Relaxed structures from a DFT study of Si on P's site in InP (F-43m)

They can include metastable forms and reference structures, such as a clean host or a free molecule. Learned potentials proposed many of the starting structures, and made any amorphous part.

A periodic cell (In108P107Si, charge -1), relaxed in HSE06:
216
Lattice="0 0 17.7201 0 17.7203 0 -17.7203 0 0" pbc="T T T"
In -11.818 -0.002 0.002
In -5.89 -0.001 0.001
In -2.953 2.936 0.001
In -14.758 2.962 0.004
In -8.859 2.952 -0.001
In -11.81 5.91 -0.001
In -5.905 5.906 -0.001
In -0.001 5.902 0.002
In -14.768 8.861 -0.001
In -8.863 8.857 -0.001
In -2.952 8.865 0.002
In -11.814 11.815 -0.001
In -5.915 11.805 0.004
In 0 11.83 0
In -14.783 14.767 0
In -8.855 14.768 0.002
In -2.941 14.778 0.013
In -0.011 17.708 0.013
P -16.228 1.493 1.464
P -10.337 1.476 1.477
P -4.445 1.492 1.49
P -13.281 4.44 1.478
P -7.392 4.439 1.476
P -1.476 4.424 1.477
P -16.244 7.384 1.477
P -10.337 7.383 1.477
P -4.429 7.383 1.477
P -13.281 10.328 1.475
P -7.393 10.327 1.478
P -1.477 10.343 1.476
P -16.229 13.275 1.489
P -10.337 13.291 1.477
P -4.446 13.274 1.464
P -13.296 16.244 1.476
P -7.378 16.243 1.477
Si -1.478 16.245 1.476
In -5.915 2.961 2.949
In -14.76 11.806 2.949
In -0.013 14.78 2.94
In -2.941 17.708 2.943
In -14.783 0 2.953
In -8.855 -0.002 2.952
In 0 2.937 2.953
In -11.814 2.952 2.954
In -14.768 5.906 2.954
In -8.863 5.91 2.954
In -2.952 5.902 2.952
In -11.811 8.857 2.954
In -5.906 8.861 2.954
In -0.002 8.865 2.952
In -8.86 11.815 2.954
In -2.954 11.83 2.953
In -11.819 14.769 2.952
In -5.891 14.767 2.953
P -13.291 1.476 4.429
P -7.386 1.48 4.433
P -1.489 1.493 4.446
P -16.245 4.43 4.429
P -10.337 4.431 4.431
P -4.433 4.432 4.433
P -13.289 7.383 4.431
P -7.385 7.384 4.431
P -1.477 7.384 4.429
P -16.241 10.335 4.433
P -10.337 10.336 4.431
P -4.429 10.337 4.429
P -13.288 13.288 4.433
P -7.383 13.291 4.429
P -1.465 13.275 4.445
P -16.229 16.232 4.445
P -10.337 16.244 4.429
P -4.446 16.256 4.446
In -11.814 0.001 5.906
In 0 0 5.891
In -14.769 2.952 5.905
In -8.861 2.953 5.906
In -2.949 2.962 5.915
In -11.814 5.906 5.907
In -5.907 5.907 5.906
In 0.001 5.906 5.905
In -14.767 8.86 5.906
In -8.86 8.861 5.907
In -2.954 8.861 5.906
In -11.813 11.814 5.906
In -5.905 11.815 5.905
In -0.005 11.806 5.914
In -14.76 14.772 5.914
In -8.86 14.766 5.905
In -2.954 14.767 5.891
In -5.915 17.716 5.915
P -16.245 1.476 7.383
P -10.337 1.478 7.384
P -4.433 1.48 7.386
P -13.29 4.43 7.383
P -7.384 4.431 7.384
P -1.476 4.44 7.393
P -16.242 7.383 7.384
P -10.337 7.383 7.384
P -4.431 7.384 7.384
P -13.29 10.336 7.384
P -7.383 10.337 7.383
P -1.478 10.328 7.392
P -16.241 13.288 7.385
P -10.337 13.289 7.384
P -4.429 13.291 7.383
P -13.281 16.245 7.392
P -7.393 16.242 7.393
P -1.477 16.244 7.377
In -14.768 0.001 8.859
In -8.863 0.001 8.863
In -2.952 -0.002 8.855
In -11.814 2.954 8.859
In -5.907 2.953 8.861
In 0.001 2.952 8.859
In -14.767 5.906 8.859
In -8.86 5.907 8.86
In -2.955 5.91 8.863
In -11.814 8.861 8.86
In -5.907 8.861 8.859
In 0.001 8.857 8.863
In -14.767 11.814 8.86
In -8.86 11.813 8.859
In -2.954 11.815 8.859
In -11.811 14.766 8.863
In -5.906 14.766 8.859
In -0.002 14.769 8.855
P -13.289 1.478 10.336
P -7.384 1.478 10.338
P -1.477 1.476 10.337
P -16.242 4.431 10.336
P -10.337 4.43 10.337
P -4.431 4.431 10.338
P -13.29 7.383 10.337
P -7.384 7.383 10.337
P -1.477 7.383 10.337
P -16.242 10.336 10.337
P -10.337 10.336 10.337
P -4.431 10.336 10.336
P -13.289 13.289 10.337
P -7.385 13.289 10.336
P -1.477 13.291 10.337
P -16.244 16.244 10.336
P -10.337 16.244 10.337
P -4.429 16.244 10.337
In -11.81 0.001 11.81
In -5.905 0.001 11.814
In -0.001 -0.002 11.818
In -14.767 2.953 11.813
In -8.859 2.954 11.814
In -2.954 2.952 11.814
In -11.814 5.907 11.814
In -5.907 5.906 11.814
In 0.001 5.91 11.81
In -14.767 8.861 11.814
In -8.86 8.86 11.814
In -2.955 8.857 11.81
In -11.814 11.813 11.814
In -5.907 11.814 11.813
In 0.001 11.815 11.814
In -14.768 14.766 11.814
In -8.863 14.766 11.81
In -2.952 14.768 11.818
P -16.241 1.48 13.288
P -10.336 1.478 13.289
P -4.428 1.475 13.291
P -13.289 4.431 13.289
P -7.383 4.429 13.291
P -1.477 4.439 13.281
P -16.242 7.384 13.289
P -10.337 7.383 13.29
P -4.431 7.383 13.289
P -13.29 10.337 13.29
P -7.384 10.336 13.289
P -1.475 10.327 13.28
P -16.245 13.291 13.29
P -10.337 13.289 13.289
P -4.433 13.287 13.288
P -13.281 16.242 13.28
P -7.392 16.244 13.281
P -1.476 16.243 13.296
In -8.859 0.001 14.768
In -2.953 -0.001 14.784
In -11.813 2.953 14.767
In -5.904 2.951 14.769
In -0.004 2.961 14.759
In -14.767 5.907 14.767
In -8.859 5.906 14.767
In -2.954 5.906 14.768
In -11.814 8.861 14.766
In -5.907 8.859 14.767
In 0.001 8.861 14.768
In -14.769 11.815 14.768
In -8.861 11.814 14.767
In -2.949 11.805 14.758
In -11.814 14.766 14.768
In -5.914 14.771 14.759
In 0 14.767 14.783
In -14.758 17.716 14.758
P -13.288 1.48 16.24
P -7.382 1.475 16.245
P -1.463 1.492 16.228
P -16.241 4.432 16.24
P -10.336 4.431 16.242
P -4.428 4.429 16.245
P -13.289 7.384 16.242
P -7.384 7.383 16.242
P -1.477 7.383 16.244
P -16.245 10.337 16.244
P -10.337 10.336 16.242
P -4.433 10.334 16.24
P -13.291 13.291 16.244
P -7.386 13.287 16.24
P -1.489 13.274 16.227
P -10.337 16.244 16.244
P -4.445 16.23 16.228
P -16.228 16.256 16.227

A periodic cell (In108P107Si, net moment 1 μB), relaxed in HSE06:
216
Lattice="0 0 17.7201 0 17.7203 0 -17.7203 0 0" pbc="T T T"
In -5.896 0.001 -0.001
In -14.769 2.955 0
In -8.86 2.951 0
In -2.969 2.962 0.006
In -11.815 5.905 -0.001
In -5.91 5.911 -0.001
In -0.004 5.91 0.004
In -14.766 8.86 0
In -2.953 8.863 0
In -17.716 11.818 0.001
In -11.813 11.814 0.001
In -14.771 14.753 0.015
In -8.856 14.768 0.001
In -11.814 17.715 0.005
P -16.251 1.473 1.492
P -10.337 1.475 1.477
P -4.452 1.503 1.484
P -13.292 4.428 1.482
P -7.394 4.441 1.474
P -1.479 4.432 1.479
P -16.243 7.385 1.477
P -10.337 7.383 1.475
P -4.431 7.385 1.476
P -13.279 10.326 1.475
P -7.382 10.339 1.474
P -1.475 10.339 1.475
P -16.224 13.263 1.491
P -10.335 13.292 1.476
P -4.417 13.298 1.46
P -13.293 16.24 1.48
P -7.378 16.246 1.474
Si -1.495 16.215 1.508
In -2.93 0.055 2.947
In -2.945 11.827 2.949
In -5.885 14.777 2.944
In -8.856 -0.001 2.952
In -11.813 2.95 2.956
In -5.921 2.972 2.955
In -0.008 2.961 2.967
In -14.767 5.911 2.956
In -8.864 5.912 2.954
In -2.956 5.91 2.956
In -11.806 8.859 2.955
In -5.904 8.864 2.952
In 0.001 8.864 2.954
In -14.751 11.797 2.957
In -8.854 11.819 2.951
In -17.7 14.764 2.957
In -11.813 14.764 2.956
In -14.771 17.705 2.966
P -13.291 1.476 4.43
P -7.385 1.48 4.431
P -16.24 4.435 4.434
P -10.337 4.431 4.43
P -4.434 4.437 4.434
P -13.285 7.384 4.431
P -7.384 7.388 4.429
P -1.476 7.385 4.43
P -16.238 10.331 4.435
P -10.33 10.339 4.428
P -4.426 10.343 4.425
P -13.285 13.286 4.434
P -7.372 13.298 4.422
P -1.461 13.276 4.445
P -10.335 16.244 4.429
P -4.42 16.261 4.425
P -1.48 1.51 4.466
P -16.224 16.229 4.457
In -17.717 -0.001 5.903
In -11.813 -0.001 5.906
In -5.903 0.005 5.905
In -14.767 2.952 5.909
In -8.861 2.954 5.908
In -2.958 2.977 5.928
In -11.812 5.906 5.908
In -5.91 5.913 5.908
In 0.001 5.911 5.909
In -14.763 8.858 5.91
In -8.858 8.863 5.906
In -2.953 8.864 5.905
In -17.716 11.803 5.917
In -11.807 11.813 5.907
In -5.903 11.818 5.902
In -14.751 14.763 5.924
In -8.854 14.769 5.901
In -2.946 14.771 5.893
P -16.242 1.477 7.386
P -10.339 1.478 7.383
P -4.433 1.482 7.388
P -13.289 4.429 7.385
P -7.386 4.433 7.383
P -1.474 4.445 7.397
P -16.24 7.383 7.386
P -10.336 7.384 7.383
P -4.431 7.388 7.382
P -13.285 10.336 7.384
P -7.381 10.34 7.38
P -1.476 10.33 7.39
P -16.238 13.285 7.389
P -10.33 13.291 7.381
P -4.426 13.295 7.378
P -13.279 16.245 7.394
P -7.383 16.246 7.382
P -1.475 16.245 7.382
In -14.766 0 8.86
In -8.861 0.002 8.859
In -2.953 0 8.857
In -11.814 2.953 8.861
In -5.912 2.956 8.862
In 0.001 2.954 8.86
In -14.766 5.905 8.862
In -8.861 5.908 8.86
In -2.957 5.915 8.864
In -17.718 8.857 8.863
In -11.812 8.859 8.861
In -5.908 8.862 8.858
In -14.763 11.81 8.862
In -8.858 11.814 8.857
In -2.953 11.815 8.856
In -11.806 14.765 8.861
In -5.905 14.768 8.856
In 0.001 14.766 8.856
P -13.291 1.476 10.339
P -7.389 1.479 10.336
P -1.478 1.477 10.336
P -16.243 4.429 10.34
P -10.339 4.43 10.338
P -4.434 4.434 10.335
P -13.289 7.382 10.338
P -7.385 7.385 10.335
P -1.476 7.383 10.337
P -16.24 10.333 10.337
P -10.335 10.337 10.336
P -4.431 10.337 10.332
P -13.285 13.288 10.336
P -7.384 13.291 10.333
P -1.476 13.29 10.335
P -16.243 16.243 10.335
P -10.337 16.245 10.337
P -4.431 16.245 10.335
In -11.815 0.001 11.815
In -5.91 0.001 11.809
In -14.767 2.952 11.814
In -8.864 2.953 11.815
In -2.957 2.955 11.808
In -11.815 5.906 11.814
In -5.911 5.907 11.813
In 0.001 5.909 11.811
In -14.766 8.858 11.815
In -8.861 8.86 11.812
In -2.957 8.856 11.806
In -11.812 11.812 11.814
In -5.91 11.812 11.807
In 0.001 11.81 11.808
In -14.766 14.764 11.808
In -8.864 14.766 11.808
In -2.956 14.764 11.81
In -0.004 17.717 11.81
P -16.248 1.473 13.291
P -10.341 1.475 13.294
P -4.436 1.481 13.283
P -13.292 4.427 13.293
P -7.388 4.43 13.29
P -1.483 4.437 13.283
P -16.243 7.38 13.291
P -10.339 7.382 13.29
P -4.434 7.385 13.287
P -13.289 10.335 13.291
P -7.385 10.337 13.288
P -1.473 10.323 13.275
P -16.239 13.286 13.284
P -10.337 13.29 13.289
P -4.434 13.286 13.283
P -13.291 16.238 13.291
P -7.394 16.246 13.279
P -1.479 16.242 13.288
In -2.957 11.792 14.743
In -5.921 14.765 14.748
In -14.768 -0.001 14.764
In -8.86 0 14.769
In -11.818 2.951 14.769
In -5.91 2.954 14.766
In -0.001 2.967 14.752
In -14.767 5.906 14.768
In -8.864 5.905 14.767
In -2.957 5.912 14.766
In -11.814 8.859 14.767
In -5.911 8.859 14.764
In 0.001 8.859 14.766
In -14.767 11.811 14.767
In -8.861 11.812 14.766
In -11.812 14.764 14.77
In -0.007 14.753 14.757
In -2.969 17.715 14.756
P -13.297 1.47 16.25
P -7.383 1.476 16.244
P -1.498 1.495 16.224
P -16.249 4.428 16.247
P -10.341 4.426 16.245
P -4.436 4.437 16.239
P -13.291 7.38 16.244
P -7.388 7.384 16.241
P -1.477 7.384 16.243
P -16.242 10.334 16.243
P -10.338 10.337 16.242
P -4.432 10.332 16.239
P -13.291 13.29 16.244
P -7.385 13.289 16.24
P -1.479 13.255 16.209
P -16.249 16.227 16.244
P -10.337 16.243 16.245
P -4.452 16.237 16.217
In -17.711 0.046 17.67
In -8.861 8.862 17.718
In -5.901 11.816 17.715
In -2.928 14.775 17.661

A periodic cell (In108P107Si, charge -1), relaxed in HSE06:
216
Lattice="0 0 17.7201 0 17.7203 0 -17.7203 0 0" pbc="T T T"
In -11.818 -0.001 0.001
In -5.89 0 0
In -2.953 2.937 0
In -14.758 2.962 0.003
In -8.859 2.952 -0.002
In -5.905 5.906 -0.002
In -0.001 5.902 0.001
In -2.952 8.865 0.001
In -5.915 11.805 0.003
In 0 11.83 -0.001
In -14.783 14.768 -0.001
In -8.855 14.769 0.001
In -2.941 14.778 0.012
In -0.011 17.708 0.012
P -16.227 1.493 1.463
P -10.337 1.476 1.476
P -4.445 1.492 1.489
P -13.281 4.44 1.477
P -7.392 4.44 1.475
P -1.476 4.425 1.476
P -16.244 7.384 1.476
P -10.337 7.384 1.476
P -4.429 7.384 1.476
P -13.281 10.328 1.475
P -7.393 10.328 1.477
P -1.477 10.343 1.476
P -16.229 13.276 1.488
P -10.337 13.291 1.476
P -4.446 13.275 1.463
P -13.296 16.244 1.475
P -7.378 16.244 1.476
Si -1.478 16.245 1.475
In -5.914 2.962 2.948
In -14.76 11.807 2.948
In -0.013 14.78 2.94
In -2.941 17.708 2.941
In -14.783 0.001 2.952
In -8.855 -0.001 2.951
In 0 2.938 2.952
In -11.814 2.953 2.953
In -14.768 5.907 2.953
In -8.863 5.91 2.953
In -2.952 5.902 2.951
In -11.811 8.858 2.953
In -5.906 8.861 2.953
In -0.002 8.866 2.951
In -8.86 11.815 2.953
In -2.954 11.83 2.952
In -11.819 14.769 2.951
In -5.891 14.767 2.952
P -13.29 1.476 4.428
P -7.386 1.48 4.432
P -1.489 1.493 4.445
P -16.245 4.43 4.428
P -10.337 4.432 4.431
P -4.433 4.433 4.432
P -13.289 7.384 4.43
P -7.384 7.384 4.431
P -1.477 7.384 4.428
P -16.241 10.335 4.432
P -10.337 10.336 4.43
P -4.429 10.338 4.428
P -13.288 13.288 4.432
P -7.383 13.292 4.428
P -1.465 13.276 4.444
P -16.229 16.232 4.444
P -10.337 16.244 4.428
P -4.446 16.257 4.445
In -11.814 0.001 5.905
In 0 0.001 5.89
In -14.769 2.952 5.904
In -8.861 2.954 5.906
In -2.949 2.962 5.914
In -11.814 5.907 5.906
In -5.907 5.908 5.906
In 0.001 5.907 5.905
In -14.767 8.86 5.905
In -8.86 8.861 5.906
In -2.954 8.861 5.905
In -11.813 11.815 5.905
In -5.905 11.816 5.904
In -0.005 11.807 5.913
In -14.759 14.772 5.913
In -8.86 14.767 5.905
In -2.954 14.767 5.89
In -5.915 17.717 5.914
P -16.245 1.476 7.382
P -10.337 1.478 7.384
P -4.433 1.48 7.385
P -13.29 4.43 7.382
P -7.384 4.431 7.383
P -1.475 4.44 7.392
P -16.242 7.384 7.383
P -10.337 7.384 7.383
P -4.431 7.384 7.384
P -13.29 10.337 7.383
P -7.383 10.337 7.382
P -1.478 10.328 7.391
P -16.241 13.288 7.384
P -10.337 13.289 7.383
P -4.429 13.292 7.382
P -13.281 16.245 7.391
P -7.393 16.243 7.392
P -1.477 16.244 7.376
In -14.768 0.001 8.858
In -8.863 0.002 8.863
In -2.952 -0.001 8.854
In -11.814 2.954 8.858
In -5.906 2.954 8.86
In 0.001 2.953 8.859
In -14.767 5.907 8.858
In -8.86 5.907 8.859
In -2.954 5.91 8.863
In -11.814 8.861 8.859
In -5.907 8.861 8.858
In 0.001 8.858 8.862
In -14.767 11.815 8.859
In -8.86 11.814 8.858
In -2.954 11.815 8.858
In -11.811 14.767 8.862
In -5.906 14.766 8.859
In -0.002 14.769 8.854
P -13.289 1.478 10.335
P -7.384 1.478 10.337
P -1.476 1.476 10.336
P -16.242 4.432 10.335
P -10.336 4.431 10.336
P -4.431 4.431 10.337
P -13.29 7.384 10.336
P -7.384 7.384 10.336
P -1.477 7.384 10.336
P -16.242 10.336 10.336
P -10.337 10.337 10.336
P -4.431 10.336 10.335
P -13.289 13.289 10.336
P -7.384 13.289 10.335
P -1.477 13.292 10.336
P -16.244 16.244 10.336
P -10.337 16.244 10.336
P -4.429 16.244 10.336
In -11.81 0.002 11.809
In -5.905 0.001 11.814
In -0.001 -0.001 11.818
In -14.767 2.954 11.812
In -8.859 2.954 11.813
In -2.954 2.952 11.814
In -11.814 5.907 11.813
In -5.907 5.906 11.813
In 0.001 5.91 11.809
In -14.767 8.861 11.813
In -8.86 8.861 11.813
In -2.954 8.857 11.809
In -11.814 11.814 11.813
In -5.907 11.814 11.812
In 0.001 11.815 11.813
In -14.768 14.767 11.813
In -8.863 14.767 11.809
In -2.952 14.769 11.818
P -16.24 1.48 13.287
P -10.336 1.478 13.288
P -4.428 1.475 13.29
P -13.289 4.431 13.288
P -7.383 4.43 13.29
P -1.477 4.44 13.28
P -16.242 7.384 13.288
P -10.337 7.384 13.289
P -4.431 7.383 13.288
P -13.29 10.337 13.289
P -7.384 10.336 13.289
P -1.475 10.328 13.28
P -16.245 13.292 13.289
P -10.337 13.289 13.288
P -4.433 13.288 13.287
P -13.281 16.243 13.279
P -7.392 16.245 13.28
P -1.476 16.244 13.295
In -8.859 0.001 14.767
In -2.953 0 14.783
In -11.812 2.954 14.766
In -5.904 2.952 14.768
In -0.004 2.962 14.758
In -14.767 5.908 14.766
In -8.859 5.906 14.766
In -2.954 5.906 14.767
In -11.814 8.861 14.765
In -5.906 8.86 14.766
In 0.001 8.861 14.767
In -14.769 11.816 14.767
In -8.861 11.814 14.766
In -2.949 11.805 14.757
In -11.814 14.766 14.767
In -5.914 14.771 14.758
In 0 14.767 14.782
In -14.758 17.717 14.757
P -13.287 1.48 16.239
P -7.382 1.475 16.244
P -1.463 1.492 16.228
P -16.24 4.433 16.239
P -10.336 4.431 16.241
P -4.428 4.429 16.244
P -13.289 7.384 16.241
P -7.384 7.383 16.241
P -1.476 7.384 16.243
P -16.245 10.338 16.243
P -10.337 10.336 16.241
P -4.433 10.335 16.24
P -13.29 13.292 16.243
P -7.386 13.288 16.24
P -1.489 13.275 16.226
P -10.337 16.244 16.243
P -4.445 16.231 16.228
P -16.227 16.257 16.226
In -11.81 5.91 17.718
In -14.768 8.861 17.718
In -8.863 8.857 17.718
In -11.814 11.815 17.718
